Relaxed point defects in MoSeS (P-3m1)

Each is one defect in a periodic cell, named by the atoms that it adds and removes. Nearby atoms may have rearranged, and its site needn't be the most stable one. Unless it was free, the lattice is the bulk crystal's, which may come from another functional.

Ge in place of one S atom (GeMo18S17Se18), loosely relaxed in r2SCAN+rVV10:
54
Lattice="9.7245 0 0 4.8622 8.4216 0 0 0 12.8705" pbc="T T T"
Ge 9.721 1.873 1.314
S 3.264 1.874 1.457
S 6.47 1.875 1.462
S 4.87 4.692 1.488
S 8.104 4.715 1.468
S 11.353 4.712 1.458
S 6.506 7.479 1.467
S 9.728 7.497 1.467
S 12.955 7.483 1.464
Mo 1.656 2.833 2.939
Mo 3.25 0.003 2.977
Mo 6.476 0.001 2.978
Mo 4.859 2.796 2.982
Mo 8.057 2.84 2.951
Mo 6.491 5.624 2.995
Mo 9.727 5.629 2.977
Mo 12.952 5.624 2.985
Mo 4.864 8.368 2.955
Se 9.727 1.878 4.574
Se 3.245 1.872 4.675
Se 6.482 1.873 4.677
Se 4.866 4.687 4.674
Se 8.117 4.696 4.681
Se 11.341 4.691 4.676
Se 6.5 7.496 4.681
Se 9.731 7.497 4.677
Se 12.96 7.492 4.679
Se 1.615 0.924 8.206
Se 4.854 0.92 8.215
Se 8.092 0.925 8.209
Se 3.233 3.735 8.196
Se 6.474 3.734 8.196
Se 9.715 3.738 8.204
Se 4.852 6.541 8.196
Se 8.103 6.546 8.213
Se 11.331 6.545 8.215
Mo 4.858 2.806 9.897
Mo 8.102 2.802 9.9
Mo 11.338 2.801 9.898
Mo 3.24 5.607 9.897
Mo 6.477 5.608 9.894
Mo 9.723 5.603 9.915
Mo 8.096 8.421 9.917
Mo 11.345 8.419 9.922
Mo 14.583 8.417 9.901
S 1.59 0.939 11.432
S 4.853 0.932 11.419
S 8.125 0.943 11.437
S 3.236 3.735 11.411
S 6.474 3.736 11.411
S 9.717 3.708 11.433
S 4.855 6.537 11.41
S 8.091 6.536 11.415
S 11.342 6.535 11.418

Ge in place of one S atom (GeMo18S17Se18, charge +2, atomic moments summing to 1.6 μB), loosely relaxed in r2SCAN+rVV10:
54
Lattice="9.7245 0 0 4.8622 8.4216 0 0 0 12.8705" pbc="T T T"
Ge 9.749 1.896 1.045
S 3.243 1.872 1.455
S 6.496 1.877 1.46
S 4.87 4.687 1.465
S 8.112 4.69 1.456
S 11.345 4.687 1.454
S 6.492 7.492 1.457
S 9.729 7.491 1.477
S 12.974 7.497 1.459
Mo 11.341 2.81 2.949
Mo 3.226 0.01 2.965
Mo 6.5 0.009 2.97
Mo 4.862 2.8 2.955
Mo 8.099 2.826 2.959
Mo 6.486 5.617 2.968
Mo 9.725 5.597 2.963
Mo 12.96 5.619 2.959
Mo 4.872 8.403 2.963
Se 9.729 1.876 4.61
Se 9.725 7.488 4.649
Se 3.241 1.883 4.661
Se 6.49 1.883 4.665
Se 4.865 4.682 4.651
Se 8.104 4.684 4.672
Se 11.353 4.677 4.663
Se 6.486 7.486 4.674
Se 12.976 7.489 4.669
Se 1.615 0.926 8.227
Se 4.853 0.923 8.24
Se 8.087 0.926 8.23
Se 3.233 3.737 8.223
Se 6.47 3.738 8.223
Se 9.714 3.742 8.227
Se 4.852 6.541 8.223
Se 8.1 6.547 8.24
Se 11.33 6.547 8.24
Mo 3.235 0.001 9.941
Mo 4.857 2.811 9.922
Mo 8.099 2.805 9.919
Mo 11.337 2.804 9.917
Mo 3.24 5.609 9.921
Mo 6.476 5.611 9.92
Mo 9.721 5.608 9.94
Mo 11.341 8.42 9.945
Mo 14.581 8.419 9.919
S 1.587 0.944 11.427
S 4.851 0.937 11.429
S 8.119 0.943 11.429
S 3.232 3.737 11.423
S 6.472 3.739 11.424
S 9.715 3.707 11.43
S 4.854 6.54 11.423
S 8.087 6.538 11.429
S 11.342 6.537 11.429

Ge in place of one S atom (GeMo18S17Se18, charge +1, atomic moments summing to 0.8 μB), loosely relaxed in r2SCAN+rVV10:
54
Lattice="9.7245 0 0 4.8622 8.4216 0 0 0 12.8705" pbc="T T T"
Ge 9.779 1.924 1.177
S 3.277 1.873 1.436
S 6.475 1.861 1.445
S 11.363 4.709 1.44
S 4.872 4.689 1.472
S 8.104 4.683 1.464
S 6.484 7.492 1.465
S 9.726 7.492 1.467
S 12.955 7.492 1.451
Mo 1.659 2.82 2.915
Mo 8.057 2.789 2.946
Mo 3.24 0.016 2.964
Mo 6.49 0.006 2.978
Mo 4.865 2.796 2.966
Mo 6.485 5.617 2.979
Mo 9.736 5.609 2.959
Mo 12.959 5.623 2.97
Mo 14.556 8.389 2.957
Se 9.734 1.878 4.573
Se 3.246 1.871 4.665
Se 6.484 1.871 4.679
Se 4.867 4.684 4.663
Se 8.113 4.675 4.662
Se 11.345 4.682 4.662
Se 6.484 7.494 4.668
Se 9.722 7.484 4.656
Se 12.966 7.488 4.682
Se 1.616 0.928 8.209
Se 4.854 0.922 8.22
Se 8.092 0.928 8.211
Se 3.233 3.737 8.199
Se 6.474 3.738 8.2
Se 9.716 3.742 8.208
Se 4.853 6.544 8.2
Se 8.103 6.549 8.218
Se 11.33 6.549 8.218
Mo 3.235 0.002 9.923
Mo 6.483 0 9.925
Mo 9.721 -0.001 9.903
Mo 4.858 2.811 9.899
Mo 8.102 2.805 9.902
Mo 11.338 2.804 9.901
Mo 3.241 5.609 9.898
Mo 6.477 5.611 9.897
Mo 9.723 5.606 9.921
S 1.585 0.946 11.43
S 4.854 0.937 11.416
S 8.126 0.947 11.431
S 3.236 3.738 11.409
S 6.473 3.739 11.41
S 9.717 3.705 11.431
S 4.855 6.539 11.409
S 8.088 6.538 11.418
S 11.343 6.538 11.417

Ge in place of one S atom (GeMo38S37Se38, charge -2), loosely relaxed in r2SCAN+rVV10:
114
Lattice="-11.3452 -8.4216 0 -12.9659 5.6144 0 -6.483 0 -12.8705" pbc="T T T"
Ge -17.822 -6.538 -11.633
S -14.584 -6.55 -11.336
S -21.055 -6.547 -11.337
S -25.911 -3.741 -11.336
S -22.668 -3.741 -11.329
S -19.435 -3.734 -11.337
S -16.212 -3.737 -11.338
S -12.972 -3.743 -11.33
S -24.3 -0.934 -11.335
S -21.057 -0.92 -11.335
S -17.823 -0.913 -11.335
S -14.59 -0.927 -11.339
S -11.351 -0.935 -11.338
S -8.099 -0.918 -11.337
S -22.691 1.882 -11.335
S -19.442 1.897 -11.328
S -16.196 1.888 -11.337
S -12.955 1.872 -11.34
S -17.819 4.696 -11.336
Mo -22.687 -5.615 -9.811
Mo -19.456 -5.595 -9.813
Mo -16.186 -5.597 -9.814
Mo -12.952 -5.616 -9.811
Mo -27.53 -2.809 -9.818
Mo -24.292 -2.806 -9.815
Mo -21.056 -2.787 -9.81
Mo -17.822 -2.782 -9.819
Mo -14.586 -2.792 -9.812
Mo -11.349 -2.804 -9.814
Mo -22.682 0.01 -9.815
Mo -19.441 0.023 -9.814
Mo -16.2 0.019 -9.815
Mo -12.967 0.003 -9.817
Mo -9.733 -0.001 -9.82
Mo -6.477 -0.007 -9.811
Mo -21.074 2.817 -9.81
Mo -17.811 2.819 -9.81
Mo -14.57 2.81 -9.815
Se -17.821 -6.542 -8.163
Se -14.576 -6.555 -8.119
Se -25.918 -3.738 -8.124
Se -22.672 -3.742 -8.124
Se -19.434 -3.723 -8.117
Se -16.211 -3.726 -8.118
Se -12.971 -3.743 -8.125
Se -9.727 -3.735 -8.123
Se -24.301 -0.934 -8.124
Se -21.061 -0.921 -8.122
Se -17.823 -0.921 -8.124
Se -14.587 -0.929 -8.122
Se -11.346 -0.933 -8.125
Se -8.112 -0.925 -8.119
Se -19.444 1.893 -8.123
Se -16.197 1.884 -8.122
Se -12.957 1.872 -8.122
Se -9.721 1.867 -8.12
Se -17.809 4.691 -8.117
Se -12.965 -7.49 -4.741
Se -21.074 -4.685 -4.744
Se -17.83 -4.689 -4.746
Se -14.585 -4.689 -4.739
Se -11.35 -4.692 -4.736
Se -22.7 -1.877 -4.736
Se -19.454 -1.881 -4.741
Se -16.209 -1.88 -4.742
Se -12.969 -1.879 -4.741
Se -9.732 -1.881 -4.742
Se -6.492 -1.883 -4.744
Se -21.08 0.924 -4.735
Se -17.836 0.925 -4.741
Se -14.592 0.931 -4.742
Se -11.352 0.932 -4.743
Se -8.11 0.927 -4.748
Se -4.868 0.926 -4.748
Se -16.214 3.735 -4.744
Se -12.971 3.741 -4.738
Mo -21.076 -2.818 -3.053
Mo -17.83 -2.819 -3.05
Mo -11.353 -2.816 -3.051
Mo -9.734 -0.006 -3.052
Mo -6.492 -0.011 -3.053
Mo -3.247 -0.009 -3.055
Mo -8.108 2.796 -3.053
Mo -16.211 -5.629 -3.05
Mo -12.966 -5.628 -3.033
Mo -9.739 -5.629 -3.031
Mo -24.319 -2.809 -3.033
Mo -14.59 -2.817 -3.046
Mo -8.115 -2.817 -3.046
Mo -19.456 -0.013 -3.044
Mo -16.214 -0.01 -3.047
Mo -12.974 -0.005 -3.049
Mo -17.837 2.796 -3.05
Mo -14.595 2.802 -3.046
Mo -11.35 2.802 -3.047
S -12.973 -7.496 -1.512
S -17.832 -4.691 -1.529
S -14.595 -4.688 -1.522
S -11.352 -4.692 -1.507
S -8.107 -4.687 -1.521
S -22.699 -1.88 -1.507
S -19.453 -1.886 -1.524
S -16.212 -1.881 -1.525
S -12.971 -1.878 -1.523
S -9.732 -1.878 -1.524
S -6.49 -1.881 -1.528
S -17.834 0.926 -1.525
S -14.594 0.929 -1.525
S -11.352 0.929 -1.526
S -8.11 0.925 -1.53
S -4.869 0.921 -1.528
S -16.217 3.736 -1.526
S -12.972 3.732 -1.521
S -9.726 3.733 -1.525

Ge in place of one S atom (GeMo38S37Se38, charge -1, atomic moments summing to 0.8 μB), relaxed in r2SCAN+rVV10:
114
Lattice="-11.3452 -8.4216 0 -12.9659 5.6144 0 -6.483 0 -12.8705" pbc="T T T"
Ge -17.818 -6.532 -11.566
S -21.078 -6.54 -11.381
S -14.555 -6.542 -11.38
S -25.905 -3.736 -11.367
S -22.675 -3.728 -11.36
S -19.443 -3.704 -11.381
S -16.193 -3.707 -11.382
S -12.958 -3.73 -11.361
S -24.293 -0.925 -11.363
S -21.058 -0.91 -11.363
S -17.817 -0.902 -11.367
S -14.578 -0.915 -11.366
S -11.348 -0.928 -11.368
S -8.108 -0.933 -11.381
S -22.688 1.884 -11.363
S -19.439 1.892 -11.36
S -16.19 1.887 -11.365
S -12.958 1.882 -11.365
S -17.801 4.681 -11.381
Mo -19.479 -5.571 -9.871
Mo -16.154 -5.573 -9.871
Mo -27.528 -2.799 -9.86
Mo -17.817 -2.777 -9.86
Mo -9.725 0.009 -9.861
Mo -6.472 -0.034 -9.872
Mo -22.686 -5.605 -9.845
Mo -12.946 -5.606 -9.845
Mo -24.294 -2.795 -9.843
Mo -21.057 -2.779 -9.845
Mo -14.577 -2.782 -9.846
Mo -11.34 -2.795 -9.843
Mo -22.68 0.016 -9.841
Mo -19.438 0.023 -9.843
Mo -16.194 0.02 -9.843
Mo -12.959 0.015 -9.844
Mo -21.069 2.819 -9.845
Mo -17.808 2.82 -9.846
Mo -14.572 2.819 -9.843
Se -17.816 -6.534 -8.25
Se -14.568 -6.546 -8.16
Se -25.92 -3.727 -8.155
Se -22.671 -3.73 -8.154
Se -19.43 -3.713 -8.159
Se -16.202 -3.715 -8.16
Se -12.961 -3.732 -8.154
Se -17.817 -0.92 -8.156
Se -14.576 -0.919 -8.151
Se -11.333 -0.92 -8.156
Se -8.105 -0.919 -8.16
Se -19.438 1.896 -8.154
Se -16.194 1.888 -8.151
Se -12.954 1.885 -8.15
Se -9.718 1.877 -8.161
Se -17.803 4.695 -8.16
Se -9.718 -3.727 -8.15
Se -24.297 -0.924 -8.15
Se -21.056 -0.915 -8.15
Se -17.829 -4.684 -4.755
Se -16.207 -1.877 -4.753
Se -6.487 -1.877 -4.754
Se -17.832 0.93 -4.752
Se -14.587 0.933 -4.752
Se -11.347 0.934 -4.752
Se -8.105 0.932 -4.757
Se -4.86 0.931 -4.752
Se -12.964 -7.488 -4.737
Se -21.073 -4.677 -4.748
Se -14.583 -4.686 -4.746
Se -11.347 -4.687 -4.734
Se -22.696 -1.874 -4.735
Se -19.456 -1.876 -4.747
Se -12.963 -1.88 -4.747
Se -9.73 -1.88 -4.747
Se -21.077 0.928 -4.743
Se -16.208 3.743 -4.749
Se -12.967 3.745 -4.745
Mo -16.21 -5.618 -3.058
Mo -17.829 -2.812 -3.06
Mo -14.587 -2.812 -3.056
Mo -8.105 -2.811 -3.055
Mo -19.45 -0.004 -3.054
Mo -16.208 -0.004 -3.061
Mo -12.967 -0.004 -3.058
Mo -9.725 -0.004 -3.061
Mo -6.485 -0.004 -3.062
Mo -3.243 -0.003 -3.05
Mo -17.83 2.803 -3.06
Mo -14.588 2.803 -3.056
Mo -11.346 2.804 -3.056
Mo -8.105 2.803 -3.061
Mo -12.967 -5.62 -3.041
Mo -9.728 -5.62 -3.039
Mo -24.314 -2.81 -3.041
Mo -21.073 -2.811 -3.047
Mo -11.346 -2.813 -3.046
S -12.964 -7.488 -1.516
S -17.83 -4.683 -1.54
S -14.595 -4.68 -1.532
S -11.348 -4.692 -1.513
S -8.099 -4.679 -1.53
S -22.7 -1.872 -1.513
S -19.445 -1.876 -1.535
S -16.209 -1.875 -1.539
S -12.969 -1.872 -1.534
S -9.723 -1.871 -1.535
S -6.483 -1.874 -1.539
S -17.827 0.932 -1.539
S -14.588 0.93 -1.539
S -11.345 0.931 -1.539
S -8.104 0.932 -1.542
S -4.868 0.932 -1.537
S -16.211 3.736 -1.536
S -12.967 3.732 -1.531
S -9.723 3.735 -1.536
